Relaxed structures: amorphous SiO2/HfO2 with an oxide layer of 75% Be and 25% Ba

Each slab has the added oxide between SiO2 below and HfO2 above. Learned potentials melted, quenched and relaxed it. DFT then relaxed only its middle, for up to 12 steps.

A slab (Ba2Be6Hf24O104Si24), relaxed in r2SCAN:
160
Lattice="10.5 0 0 0 10.5 0 0 0 28" pbc="T T F"
O 4.816 9.271 5.172
O 5.303 1.534 5.299
O 2.946 6.941 5.396
O 7.318 10.379 5.384
O 1.127 8.597 5.487
O 5.71 4.229 5.6
Si 5.718 0.02 5.746
O 1.994 0.681 5.816
O 5.503 6.865 5.88
Si 4.252 7.87 5.888
O 0.053 6.23 5.963
O 3.381 3.003 6.147
O 7.854 5.862 6.098
Si 1.434 7.113 6.082
O 9.991 10.393 6.09
Si 5.011 2.874 6.181
O 0.699 2.908 6.256
Si 1.025 9.971 6.315
Si 8.499 0.38 6.396
O 8.59 2.023 6.373
Si 6.28 5.552 6.387
Si 2.096 2.129 6.572
Si 9.253 5.872 6.931
Si 9.8 2.844 7.103
O 5.594 0.103 7.369
O 3.852 8.416 7.355
O 9.397 4.352 7.469
O 5.571 2.79 7.725
O 1.685 7.072 7.701
O 1.512 9.627 7.845
O 8.112 10.235 7.839
O 6.005 5.307 7.988
O 2.183 1.842 8.177
O 9.069 6.907 8.194
Si 2.499 8.381 8.237
O 10.091 1.973 8.44
Si 6.66 10.375 8.551
Si 5.738 3.947 8.864
O 6.082 9.012 9.192
Si 1.029 1.972 9.284
O 4.364 3.835 9.72
O 6.852 0.915 9.755
Si 8.848 7.12 9.827
O 2.8 8.291 9.815
O 6.93 3.708 9.915
O 1.009 3.344 10.174
O 1.544 0.812 10.267
O 7.3 7.169 10.385
O 9.48 8.52 10.422
O 9.473 5.846 10.601
Si 6.256 8.383 10.655
O 3.507 5.943 10.768
Si 3.352 7.511 11.135
Si 4.026 4.491 11.156
Si 7.254 0.584 11.292
O 4.929 7.885 11.391
Si 6.804 3.478 11.515
O 8.845 0.382 11.608
O 6.72 9.594 11.65
Si 1.27 3.473 11.778
Si 9.661 9.435 11.773
Si 1.722 0.57 11.873
O 6.721 1.933 12.009
O 2.844 3.821 12.019
O 5.467 4.344 12.011
O 0.664 9.876 12.039
O 8.236 3.905 12.098
Si 9.236 5.216 12.085
O 0.199 4.519 12.417
O 3.111 0.136 12.495
O 1.073 2.001 12.46
O 2.51 7.687 12.457
O 8.464 6.164 13.102
O 9.359 8.698 13.181
Be 4.223 10.26 13.534
Be 2.609 8.533 13.728
O 5.419 0.592 13.906
Be 8.787 7.349 14.082
Be 0.122 8.395 14.129
Ba 9.409 2.116 14.214
Ba 5.797 6.303 14.439
O 3.968 8.939 14.423
O 1.383 9.105 14.503
O 10.244 7.046 14.728
O 0.669 3.905 15.096
O 7.685 7.844 15.105
O 0.99 1.135 15.192
O 3.621 2.391 15.436
O 7.034 2.838 15.407
Hf 5.43 1.638 15.487
O 2.691 6.796 15.458
Be 1.508 10.271 15.485
Hf 0.952 5.798 15.71
Hf 1.808 2.655 16.242
Hf 3.554 8.291 16.415
O 6.012 0.032 16.691
O 8.987 10.065 16.734
O 5.926 5.156 16.839
O 5.5 7.845 16.793
Hf 7.405 8.826 16.78
O 2.414 9.952 16.773
O 9.012 4.726 16.898
O 2.229 4.615 16.958
Hf 7.331 3.667 17.264
O 0.552 6.689 17.536
O 0.516 1.651 17.734
O 5.442 2.577 17.728
O 2.935 2.301 18.09
O 7.694 7.269 18.104
O 7.873 1.964 18.248
Be 4.117 3.276 18.183
O 3.607 7.156 18.199
Hf 5.709 6.334 18.343
Hf 9.414 0.585 18.365
Hf 9.299 5.887 18.46
Hf 2.198 0.511 18.555
Hf 5.968 0.774 18.585
Hf 2.198 5.72 18.565
O 4.074 4.652 18.978
O 7.438 4.844 19.021
O 7.475 9.963 18.971
O 4.123 10.285 18.973
O 0.435 4.781 19.138
O 0.509 9.949 19.082
O 2.268 0.725 20.662
O 5.764 0.721 20.663
O 9.268 0.72 20.668
O 2.27 5.974 20.67
O 5.766 5.971 20.672
O 9.265 5.97 20.672
O 2.263 3.448 20.864
O 5.764 3.447 20.864
O 9.269 3.443 20.863
O 2.264 8.699 20.867
O 5.766 8.693 20.862
O 9.265 8.695 20.859
Hf 0.514 9.811 21.149
Hf 4.017 9.808 21.15
Hf 7.515 9.809 21.149
Hf 0.515 4.559 21.157
Hf 4.014 4.561 21.157
Hf 7.517 4.56 21.154
Hf 2.265 1.971 22.249
Hf 5.763 1.973 22.247
Hf 9.266 1.974 22.25
Hf 2.265 7.224 22.254
Hf 5.766 7.222 22.254
Hf 9.266 7.227 22.251
O 0.523 0.678 22.622
O 4.017 0.678 22.621
O 7.508 0.681 22.619
O 0.522 5.931 22.626
O 4.016 5.928 22.631
O 7.517 5.93 22.627
O 0.513 3.118 22.682
O 4.011 3.119 22.678
O 7.517 3.12 22.674
O 0.511 8.371 22.676
O 4.017 8.368 22.675
O 7.516 8.372 22.675

A slab (Ba2Be6Hf24O104Si24), relaxed in r2SCAN:
160
Lattice="10.5 0 0 0 10.5 0 0 0 28" pbc="T T F"
O 3.835 1.949 5.2
O 5.42 7.312 5.199
O 4.566 9.791 5.282
O 4.214 4.76 5.447
O 7.179 9.641 5.36
O 2.009 0.063 5.633
O 2.869 7.014 5.737
O 0.617 8.298 5.69
O 9.753 10.49 5.692
Si 3.579 0.453 5.843
O 0.619 5.64 5.826
Si 5.799 8.831 5.765
Si 4.319 6.324 5.942
O 7.817 1.751 6.049
Si 3.627 3.347 6.046
Si 8.202 0.136 6.172
O 2.006 3.444 6.223
Si 0.658 9.84 6.188
O 9.778 3.491 6.334
Si 1.352 7.005 6.286
Si 0.667 4.243 6.656
Si 8.435 2.931 7.034
O 3.978 0.544 7.421
O 4.425 3.103 7.441
O 5.976 8.555 7.358
O 4.625 6.351 7.545
O 7.401 4.099 7.557
O 0.725 9.852 7.797
O 8.092 10.269 7.766
O 1.272 7.04 7.919
Si 4.677 1.736 8.28
O 0.771 4.534 8.254
O 8.822 2.155 8.401
Si 5.634 7.336 8.371
O 6.238 1.427 8.604
Si 7.788 0.97 8.815
O 6.863 6.361 8.82
Si 7.102 4.791 9.034
Si 1.175 5.87 9.063
Si 1.118 9.897 9.378
O 4.961 7.978 9.634
O 2.603 9.265 9.552
O 3.884 1.857 9.665
O 5.856 4.089 9.821
O 1.101 0.861 10.128
O 8.323 4.835 10.123
O 2.419 5.553 10.051
O 0 6.219 10.086
O 10.495 9.011 10.118
O 7.825 0.359 10.292
Si 3.869 8.809 10.454
Si 9.191 5.935 10.946
O 4.688 10.166 10.947
Si 4.288 1.213 11.09
O 1.51 3.306 11.132
O 8.702 7.452 11.305
Si 5.433 3.84 11.381
Si 2.357 4.681 11.448
Si 1.49 1.717 11.471
Si 9.873 8.603 11.547
O 5.448 2.198 11.695
O 3.506 7.913 11.701
O 3.927 4.313 11.779
Si 8.095 0.544 11.874
O 2.991 1.359 12.008
O 8.484 2.086 12.052
O 9.187 9.902 12.231
O 6.497 4.503 12.369
O 9.515 5.232 12.407
O 0.507 8.042 12.549
O 0.637 1.332 12.774
O 1.7 5.363 12.752
O 6.889 0.126 12.942
Be 3.889 8.601 12.944
Hf 8.179 3.696 13.157
Be 0.307 5.789 13.232
Be 6.674 9.168 13.618
O 2.773 9.432 13.686
O 5.196 8.774 13.75
Be 6.169 1.231 13.857
O 6.917 2.502 14.262
Hf 1.28 8.265 14.381
O 9.607 2.875 14.454
O 4.829 0.939 14.604
O 10.495 6.555 14.614
O 7.719 8.546 14.566
Hf 0.15 1.213 14.657
O 10.445 9.611 14.883
Ba 4.165 3.417 15.018
O 8.084 4.705 15.105
O 3.206 7.461 15.236
Hf 4.124 9.726 15.201
Be 8.867 9.534 15.358
O 8.71 0.69 15.613
Hf 8.709 6.503 15.688
O 1.561 2.036 15.801
Hf 8.191 2.676 16.001
Be 7.087 8.391 16.105
O 2.246 9.601 16.3
O 5.834 9.343 16.438
O 6.8 6.784 16.517
Si 3.266 6.808 16.7
O 8.628 8.618 16.69
O 6.327 2.619 16.823
O 4.326 5.587 16.88
O 1.791 6.253 16.986
O 9.787 2.5 17.324
O 9.389 5.875 17.395
Hf 1.314 2.523 17.741
O 3.426 2.856 17.674
O 3.836 7.905 17.876
Hf 5.804 6.12 18.104
Hf 2.319 9.527 18.207
O 3.945 0.21 18.264
Hf 5.2 2.47 18.39
Hf 0.477 6.069 18.429
Hf 5.526 9.556 18.391
Ba 9.133 10.482 18.35
O 1.26 0.731 18.732
O 6.503 0.745 18.887
O 1.179 4.26 18.866
O 6.172 4.307 18.862
O 1.147 7.97 18.918
O 6.455 7.847 18.958
O 5.148 9.551 20.546
O 10.398 9.556 20.549
O 10.401 2.548 20.554
O 5.146 2.563 20.553
O 5.149 6.053 20.553
O 10.404 6.051 20.555
O 7.674 2.557 20.748
O 2.428 6.055 20.749
O 7.68 6.051 20.742
O 2.425 9.556 20.741
O 2.425 2.558 20.753
O 7.671 9.553 20.752
Hf 1.31 0.805 21.035
Hf 6.562 0.805 21.035
Hf 1.312 4.306 21.04
Hf 6.559 4.306 21.038
Hf 1.312 7.806 21.033
Hf 6.561 7.8 21.034
Hf 3.896 2.557 22.139
Hf 9.146 2.553 22.136
Hf 3.897 6.056 22.138
Hf 9.145 6.051 22.136
Hf 3.896 9.555 22.129
Hf 9.148 9.552 22.134
O 5.188 0.807 22.501
O 10.439 0.8 22.508
O 5.19 4.308 22.513
O 10.439 4.301 22.51
O 5.189 7.806 22.505
O 10.439 7.808 22.502
O 2.748 0.804 22.56
O 7.999 0.806 22.562
O 2.748 4.309 22.57
O 7.998 4.306 22.564
O 2.749 7.809 22.559
O 7.999 7.798 22.562

A slab (Ba2Be6Hf24O104Si24), relaxed in r2SCAN:
160
Lattice="10.5 0 0 0 10.5 0 0 0 28" pbc="T T F"
O 3.696 0.195 5.185
O 1.957 2.213 5.222
O 0.95 10.071 5.271
O 6.264 9.827 5.385
Si 2.177 0.62 5.645
O 9.173 5.46 5.649
O 7.103 7.134 5.558
O 8.821 9.131 5.568
O 6.562 4.452 5.653
O 1.336 4.87 5.739
O 0.394 7.495 5.9
Si 5.102 0.3 6.041
O 3.919 3.954 5.997
Si 7.304 8.705 6.013
Si 2.313 3.588 6.089
Si 7.601 5.665 6.095
Si 10.387 9.056 6.056
O 5.554 1.892 6.161
Si 0.138 5.901 6.249
Si 5.445 3.518 6.455
O 2.238 0.575 7.253
O 4.855 10.169 7.525
O 2.057 3.175 7.636
O 6.982 8.707 7.626
O 10.259 9.547 7.598
O 7.612 5.646 7.718
O 0.058 5.784 7.864
O 5.776 3.847 8.045
Si 1.889 1.726 8.321
O 4.657 7.613 8.431
Si 5.565 8.991 8.391
O 0.335 1.472 8.717
Si 6.919 4.729 8.849
O 2.122 7.055 8.795
Si 10.296 10.442 8.927
Si 0.883 6.081 9.196
O 2.957 1.585 9.467
Si 3.542 7.16 9.555
O 8.825 10.484 9.604
O 7.832 3.699 9.687
O 5.793 9.674 9.846
O 1.455 4.719 9.881
O 6.378 5.745 9.993
O 0.85 9.848 10.068
O 3.783 5.719 10.299
O 10.474 6.824 10.306
O 3.448 8.252 10.767
Si 3.245 1.78 11.015
Si 2.625 4.799 11.02
Si 8.751 0.584 11.116
O 4.831 1.436 11.108
O 9.278 2.098 11.053
Si 5.716 0.09 11.178
Si 8.441 3.46 11.195
Si 6.674 6.347 11.437
O 3.131 3.324 11.452
O 9.443 4.702 11.499
O 8.18 7.023 11.474
Si 9.649 6.3 11.591
O 7.243 0.358 11.681
Si 0.97 10.185 11.676
O 2.101 0.922 11.825
O 5.717 7.586 11.77
Si 4.332 8.328 12.138
O 9.858 10.371 12.058
O 7.469 3.231 12.434
O 2.094 5.452 12.356
O 4.916 9.827 12.364
O 6.571 5.542 12.8
O 1.404 9.115 12.773
O 10.298 6.684 13.02
Be 1.284 6.278 13.26
Be 7.062 4.27 13.428
O 3.608 7.906 13.49
Be 2.346 8.682 13.883
Ba 7.629 7.785 14.034
O 0.394 0.811 14.425
Be 0.493 9.825 14.691
Be 9.452 0.641 14.818
O 5.056 2.379 14.833
O 1.826 6.429 14.764
O 8.268 1.556 14.95
Ba 1.857 2.717 14.911
O 7.225 4.375 15.014
O 4.382 5.392 15.075
O 9.424 9.512 15.238
O 6.136 9.575 15.201
Hf 6.395 1.047 15.335
O 1.729 9.084 15.257
O 10.267 4.787 15.371
Be 0.418 6.153 15.5
Si 3.282 6.436 15.617
Hf 5.437 3.966 16.024
Hf 8.859 3.682 16.215
O 3.848 7.867 16.235
O 10.463 7.168 16.614
O 10.343 2.419 16.721
O 7.261 7.519 16.708
O 6.973 2.62 16.872
O 2.711 5.782 17.005
O 2.05 0.615 17.103
O 5.414 0.569 17.129
Hf 9.042 8.73 17.117
Hf 5.493 8.921 17.089
O 3.728 3.168 17.2
Hf 2.047 9.031 17.256
O 7.581 9.999 17.723
O 8.75 5.002 17.782
O 5.535 5.064 17.842
O 0.067 9.809 17.869
O 3.76 9.617 18.145
Hf 3.665 1.196 18.275
Hf 0.303 1.306 18.254
Hf 7.099 6.282 18.339
Hf 7.072 1.319 18.438
Hf 0.212 6.158 18.44
Hf 3.375 4.698 18.497
O 8.934 7.452 18.847
O 1.587 7.647 18.783
O 5.693 7.716 18.793
O 8.895 2.021 18.883
O 1.484 4.731 18.896
O 1.966 2.189 18.982
O 5.338 2.215 19.019
O 0.111 1.006 20.524
O 3.607 1.006 20.523
O 7.112 1.006 20.523
O 0.112 6.255 20.522
O 3.615 6.257 20.523
O 7.117 6.256 20.52
O 0.115 3.534 20.721
O 3.616 3.533 20.723
O 7.118 3.535 20.72
O 0.115 8.784 20.717
O 3.615 8.785 20.717
O 7.114 8.784 20.715
Hf 1.864 2.422 21.009
Hf 5.367 2.424 21.007
Hf 8.865 2.421 21.009
Hf 1.865 7.673 21.004
Hf 5.364 7.672 21.003
Hf 8.864 7.672 21.002
Hf 0.115 5.008 22.109
Hf 3.616 5.008 22.109
Hf 7.118 5.011 22.107
Hf 0.113 10.258 22.107
Hf 3.614 10.259 22.107
Hf 7.113 10.256 22.106
O 1.862 1.054 22.481
O 5.362 1.055 22.479
O 8.863 1.055 22.484
O 1.864 3.862 22.537
O 5.368 3.864 22.534
O 8.866 3.865 22.534
O 1.866 6.303 22.478
O 5.367 6.304 22.477
O 8.865 6.307 22.48
O 1.864 9.113 22.529
O 5.365 9.112 22.53
O 8.862 9.114 22.526

A slab (Ba2Be6Hf24O104Si24), relaxed in r2SCAN:
160
Lattice="10.5 0 0 0 10.5 0 0 0 28" pbc="T T F"
O 8.274 3.358 5.136
O 6.327 1.685 5.217
O 5.627 4.313 5.451
O 10.084 5.055 5.545
O 4.597 10.316 5.577
O 1.891 0.118 5.676
Si 6.782 3.162 5.708
O 0.167 2.249 5.851
Si 9.652 3.538 5.992
O 1.067 7.062 5.998
O 9.02 7.674 6.018
O 9.786 10.264 5.977
Si 5.993 0.391 6.145
O 7.184 9.766 6.08
O 3.271 8.268 6.217
O 3.303 5.57 6.293
Si 3.222 9.884 6.298
Si 0.534 0.724 6.38
Si 10.114 6.482 6.356
Si 8.67 9.215 6.508
Si 4.653 4.762 6.717
Si 2.508 6.942 6.71
O 6.888 3.154 7.336
O 4.352 3.371 7.554
O 9.363 3.619 7.575
O 5.704 0.952 7.669
O 5.41 5.811 7.683
O 3.261 10.345 7.85
O 9.987 6.098 7.948
O 0.81 0.624 8.009
Si 5.638 2.513 8.142
O 8.748 9.251 8.13
O 2.224 7.022 8.302
Si 9.175 4.836 8.614
O 6.569 7.898 8.627
Si 2.168 0.381 8.899
O 7.698 5.417 8.878
Si 6.348 6.304 8.883
Si 7.617 9.002 9.286
O 1.56 9.378 9.569
O 6.009 2.438 9.713
Si 1.995 7.83 9.65
O 7.024 10.429 9.751
O 9.682 4.281 10.049
O 2.38 1.288 10.139
O 5.666 6.145 10.314
O 0.88 7.01 10.527
O 3.384 7.829 10.488
Si 6.924 1.347 10.561
O 8.488 1.933 10.676
O 8.268 8.394 10.669
Si 9.2 3.29 11.25
Ba 0.736 0.185 11.765
Si 5.747 6.249 11.909
O 6.312 1.13 11.995
O 0.153 2.812 11.977
Si 0.733 6.836 12.123
Si 3.471 8.091 12.072
Si 8.267 7.882 12.215
O 4.873 4.975 12.331
O 7.353 6.498 12.276
O 8.356 3.972 12.376
O 4.94 7.543 12.505
O 3.264 9.621 12.528
O 2.608 3.652 12.591
O 9.863 7.614 12.551
O 0.538 5.334 12.707
O 2.167 7.313 12.746
Si 1.05 3.796 12.915
Be 5.405 1.363 13.142
Si 4.04 4.027 13.3
O 7.672 8.869 13.332
Be 8.019 4.905 13.491
O 4.797 2.684 13.646
O 5.11 0.237 14.219
O 6.685 4.978 14.262
O 1.183 9.632 14.298
O 0.74 3.65 14.52
Hf 3.119 9.921 14.523
O 3.624 4.843 14.698
O 9.111 5.437 14.706
Be 0.108 5.163 14.794
Hf 6.479 9.403 14.886
O 4.281 8.443 15.221
O 2.672 1.259 15.289
Be 0.103 9.814 15.358
O 7.568 0.37 15.545
O 1.238 6.019 15.61
O 10.253 0.828 15.673
Hf 7.438 5.729 15.817
Si 2.648 5.242 15.902
O 6.579 7.526 15.886
Hf 1.157 2.103 16.227
Ba 4.991 2.229 16.214
O 10.203 8.622 16.282
O 2.361 3.867 16.801
O 6.499 4.267 16.85
Hf 8.616 1.321 16.961
O 5.729 9.643 17.014
O 9.766 3.14 17.116
O 3.367 6.119 17.127
Hf 4.734 7.893 17.137
O 2.634 8.855 17.147
Hf 0.976 7.704 17.3
O 1.639 1.126 17.871
O 8.576 6.082 17.851
O 6.85 1.516 18.002
O 9.278 0.207 18.287
O 6.135 6.702 18.319
O 0.86 5.944 18.43
Be 7.669 7.276 18.398
Hf 9.695 4.519 18.595
Hf 2.466 4.692 18.734
Hf 6.219 4.736 18.707
Hf 2.622 10.192 18.716
O 4.247 0.866 18.756
Hf 5.973 10.476 18.782
O 4.389 3.937 19.052
O 4.379 8.732 19.113
O 0.713 8.825 19.082
O 0.961 3.521 19.227
O 7.921 3.745 19.245
O 8.05 8.567 19.172
Be 9.537 9.536 19.183
O 2.644 4.693 20.827
O 6.145 4.698 20.828
O 9.636 4.698 20.829
O 2.643 9.942 20.822
O 6.145 9.946 20.824
O 9.635 9.947 20.823
O 2.647 2.167 21.018
O 6.148 2.169 21.023
O 9.646 2.171 21.021
O 2.646 7.416 21.02
O 6.146 7.419 21.024
O 9.645 7.419 21.021
Hf 0.897 3.282 21.309
Hf 4.397 3.283 21.309
Hf 7.896 3.287 21.312
Hf 0.897 8.531 21.305
Hf 4.398 8.531 21.306
Hf 7.896 8.536 21.309
Hf 2.647 0.695 22.405
Hf 6.147 0.696 22.409
Hf 9.645 0.697 22.408
Hf 2.646 5.946 22.41
Hf 6.147 5.947 22.413
Hf 9.645 5.948 22.413
O 0.898 1.842 22.834
O 4.396 1.842 22.835
O 7.897 1.844 22.836
O 0.895 4.652 22.78
O 4.396 4.651 22.783
O 7.894 4.654 22.791
O 0.897 7.094 22.835
O 4.396 7.094 22.837
O 7.898 7.095 22.838
O 0.894 9.901 22.775
O 4.396 9.901 22.778
O 7.894 9.903 22.785

A slab (Ba2Be6Hf24O104Si24), relaxed in r2SCAN:
160
Lattice="10.5 0 0 0 10.5 0 0 0 29" pbc="T T F"
O 10.432 10.447 5.438
O 2.629 0.649 5.539
O 0.204 5.222 5.536
O 7.85 9.579 5.561
O 0.784 2.546 5.716
O 2.8 4.302 5.656
O 8.093 5.905 5.727
O 5.471 4.987 5.768
O 6.049 7.687 5.92
O 9.876 7.841 5.889
O 5.212 10.276 5.935
Si 1.084 0.961 6.02
Si 1.238 4.073 6.117
Si 9.383 9.387 6.131
Si 6.55 6.152 6.234
Si 9.622 6.257 6.237
O 4.524 2.376 6.251
Si 6.425 9.243 6.319
Si 4.026 0.804 6.407
Si 4.257 4.004 6.351
O 1.032 0.646 7.607
O 1.184 4.244 7.729
O 9.28 9.691 7.736
O 6.723 6.075 7.829
O 3.598 0.367 7.941
O 4.113 4.438 7.908
O 9.85 6.064 7.855
O 6.734 9.429 7.921
Si 2.177 0.593 8.729
Si 0.467 5.274 8.749
Si 8.024 10.09 8.685
O 7.815 1.216 8.775
O 5.628 2.714 9.055
O 1.512 6.586 9.124
Si 4.787 4.083 9.304
Si 7.175 5.681 9.284
O 1.924 9.535 9.294
O 8.09 4.386 9.39
O 7.924 6.973 9.834
Si 2.046 7.992 9.838
O 2.12 1.736 9.85
Si 6.8 1.902 9.858
O 10.376 4.527 10.049
O 5.727 5.234 9.986
O 8.164 9.501 10.219
O 3.6 7.801 10.301
O 3.65 3.853 10.418
O 6.021 0.712 10.678
Si 8.883 4.074 10.875
Si 2.817 2.601 11.036
O 7.672 2.693 10.996
Si 7.684 8.081 10.963
O 1.105 8.06 11.174
O 6.097 8.041 11.272
Si 4.51 8.057 11.649
O 3.894 1.718 11.823
O 8.242 5.197 11.925
Si 5.039 0.586 11.992
O 9.787 3.179 12.054
O 1.864 3.293 12.095
O 4.317 9.642 12.101
Be 0.976 6.912 12.188
O 8.549 7.84 12.289
O 0.509 5.545 12.421
Be 1.04 8.928 12.498
Ba 5.817 4.368 12.647
Ba 8.692 0.66 12.701
Si 0.539 3.967 12.733
O 4.105 6.954 12.732
O 0.833 10.384 12.741
Be 8.737 6.382 12.914
O 5.946 1.05 13.238
O 1.031 7.745 13.482
Si 1.313 0.314 14.247
O 2.105 1.691 14.22
Be 3.956 6.493 14.281
O 0.605 3.978 14.356
O 9.146 6.238 14.441
O 5.328 5.677 14.739
O 2.663 5.505 14.789
Hf 0.741 6.298 14.797
O 2.281 9.669 14.815
O 10.381 0.343 15.051
O 7.789 0.475 15.206
O 4.502 3.098 15.215
O 7.013 3.337 15.159
Hf 5.922 1.478 15.295
Hf 2.44 3.327 15.257
O 4.201 7.888 15.28
Be 5.662 4.251 15.523
O 4.598 0.038 15.741
Si 3.532 9.319 15.772
Be 8.566 6.34 15.896
Si 9.132 0.406 16.12
O 0.656 7.39 16.357
O 7.545 7.404 16.415
Hf 5.588 6.879 16.471
O 1.64 2.628 16.82
O 6.043 4.872 16.936
O 9.307 1.785 16.956
O 8.86 5.246 16.969
O 9.192 9.642 17.141
O 6.419 1.865 17.241
Hf 7.949 3.395 17.16
O 2.879 9.005 17.227
O 5.735 8.602 17.683
Hf 0.753 8.55 18.037
O 4.466 6.521 18.165
Hf 7.727 8.568 18.179
Hf 0.579 2.105 18.452
O 9.602 3.531 18.663
O 9.607 7.5 18.651
O 0.984 0.015 18.815
Hf 5.351 1.419 18.885
O 4.422 3.159 18.858
Hf 5.359 4.825 18.878
Hf 3.992 8.499 18.909
O 7.238 4.04 18.968
O 4.093 0.01 19.052
Hf 9.077 5.444 19.107
O 2.029 7.463 19.104
O 7.05 10.437 19.196
O 1.674 3.42 19.297
O 7.361 6.807 19.314
O 0.118 5.527 20.624
O 5.46 8.597 20.579
O 5.585 5.421 20.797
O 0.367 1.641 20.851
O 5.69 1.793 20.944
O 2.955 5.297 20.946
O 0.438 8.716 20.931
O 2.878 8.759 20.887
O 2.895 1.641 21.032
Hf 2.055 3.505 21.174
O 8.15 4.997 21.236
Hf 1.848 6.959 21.193
Hf 6.881 10.454 21.18
Hf 1.766 10.455 21.257
Hf 7.091 6.824 21.363
O 8.126 8.849 21.407
O 8.201 1.365 21.832
Hf 7.002 3.302 22.322
Hf 4.365 8.732 22.301
Hf 9.729 5.183 22.42
Hf 4.484 5.433 22.455
Hf 9.787 8.524 22.458
Hf 4.417 1.546 22.554
Hf 9.962 1.845 22.553
O 3.641 3.51 22.625
O 0.725 3.508 22.7
O 5.713 7.261 22.738
O 5.66 10.268 22.75
O 0.535 6.935 22.762
O 3.221 7.05 22.791
O 8.595 6.875 22.881
O 0.133 10.42 22.906
O 3.11 10.392 22.863
O 6.173 4.788 23.242
O 8.812 3.455 23.262
O 5.942 2.236 23.562

A slab (Ba2Be6Hf24O104Si24), relaxed in r2SCAN:
160
Lattice="10.5 0 0 0 10.5 0 0 0 28" pbc="T T F"
O 8.019 7.15 5.139
O 6.321 9.27 5.245
O 5.318 6.712 5.391
O 4.869 4.063 5.532
O 8.17 0.663 5.595
Si 6.573 7.713 5.717
O 5.598 1.404 5.766
O 0.346 6.641 5.786
O 3.066 2.214 5.944
Si 6.651 0.181 6.031
O 2.818 5.676 6.038
Si 4.449 5.534 6.132
O 0.367 1.914 6.183
Si 9.285 6.987 6.178
Si 4.62 2.615 6.264
O 8.524 3.012 6.364
Si 9.27 1.555 6.46
O 1.88 10.378 6.51
Si 1.857 1.486 6.742
Si 1.638 6.504 6.788
O 9.398 8.479 6.83
O 8.886 5.684 7.06
O 2.342 7.92 7.108
O 6.735 7.722 7.337
Si 8.494 4.187 7.476
O 6.513 10.289 7.629
O 4.791 5.529 7.727
Si 1.972 9.331 7.743
O 9.37 0.597 7.783
O 4.869 2.918 7.866
Si 9.541 9.507 8.086
O 7.057 4.287 8.177
O 2.27 1.735 8.329
O 1.124 5.967 8.255
Si 6.81 8.898 8.447
O 9.59 3.572 8.504
Si 5.484 4.293 8.521
O 0.569 9.319 8.579
O 3.149 9.835 8.735
O 8.333 9.086 9.046
Si 2.921 0.769 9.475
O 6.016 8.525 9.815
Si 0.7 6.173 9.861
O 4.287 1.488 9.953
Si 9.62 3.824 10.097
O 5.175 4.123 10.084
O 9.799 5.427 10.143
O 0.329 7.638 10.472
O 1.968 0.461 10.738
Si 4.587 2.8 10.838
O 0.457 3.159 10.776
O 8.26 3.446 10.836
O 1.78 5.412 10.861
O 8.145 7.513 11.136
Si 6.706 8.264 11.286
O 3.161 3.296 11.471
Si 1.661 3.925 11.54
Si 9.663 7.932 11.597
O 5.625 2.397 12.016
O 9.561 9.52 12.007
O 6.95 9.721 12.028
Si 2.309 0.16 12.302
O 5.846 7.334 12.294
O 3.885 0.391 12.51
Hf 7.636 3.308 12.662
O 8.289 1.393 12.835
O 9.99 6.963 12.846
Si 8.327 10.287 12.795
O 1.901 9.201 12.898
Be 5.031 1.292 12.961
O 1.389 1.243 13.124
O 6.273 4.763 13.06
Be 6.675 6.237 13.08
O 1.437 3.878 13.178
O 8.978 4.54 13.521
Ba 3.962 4.866 14.005
Si 9.168 6.107 13.99
Si 1.521 2.491 14.132
O 7.656 6.711 14.189
O 8.209 9.718 14.305
O 5.333 1.246 14.429
Ba 5.542 9.114 14.39
O 3.004 2.497 14.807
Be 3.89 1.17 14.938
Hf 1.873 8.952 14.865
O 3.203 7.296 15.109
O 3.212 10.249 15.218
O 0.394 2.448 15.286
O 10.143 6.394 15.26
Be 9.1 9.874 15.499
O 0.166 9.978 15.527
O 8.69 0.22 16.819
Hf 0.025 1.225 16.803
O 5.013 5.452 16.909
O 8.498 7.979 16.922
O 1.507 8.082 16.871
O 5.244 8.08 16.888
O 1.654 5.479 17.044
O 8.459 5.408 17.122
Hf 3.316 6.892 17.071
Hf 10.278 6.727 17.189
O 1.856 0.705 17.337
O 4.946 0.812 17.419
Hf 6.848 6.844 17.401
Be 3.364 1.276 17.89
Be 6.275 1.413 17.991
O 10.261 2.994 18.007
O 3.301 2.921 18.184
O 6.705 2.927 18.153
Hf 8.61 9.428 18.448
Hf 1.578 4.148 18.475
Hf 8.537 4.057 18.496
Hf 4.974 4.18 18.465
Hf 1.56 9.459 18.495
Hf 5.068 9.482 18.47
O 3.34 8.281 18.564
O 10.31 8.238 18.672
O 6.832 8.245 18.824
O 10.304 0.247 18.9
O 6.861 0.298 18.933
O 10.312 5.393 18.939
O 3.326 5.423 18.964
O 6.725 5.438 18.969
O 3.333 0.203 19.089
O 1.562 4.302 20.607
O 5.057 4.304 20.61
O 8.567 4.306 20.609
O 1.557 9.553 20.602
O 5.067 9.554 20.603
O 8.562 9.556 20.602
O 1.566 1.581 20.79
O 5.061 1.582 20.796
O 8.563 1.581 20.796
O 1.563 6.828 20.8
O 5.062 6.83 20.798
O 8.56 6.83 20.798
Hf 3.312 0.464 21.081
Hf 6.812 0.465 21.084
Hf 10.314 0.462 21.082
Hf 3.312 5.711 21.092
Hf 6.811 5.714 21.089
Hf 10.312 5.712 21.092
Hf 1.565 3.046 22.188
Hf 5.061 3.047 22.191
Hf 8.565 3.047 22.189
Hf 1.562 8.297 22.187
Hf 5.063 8.299 22.186
Hf 8.562 8.301 22.187
O 3.31 9.588 22.549
O 3.312 1.894 22.616
O 6.812 1.9 22.612
O 10.316 1.897 22.609
O 3.308 4.337 22.566
O 6.812 4.34 22.56
O 10.317 4.34 22.567
O 3.314 7.148 22.618
O 10.31 7.15 22.615
O 6.811 7.151 22.616
O 6.814 9.593 22.558
O 10.311 9.591 22.557
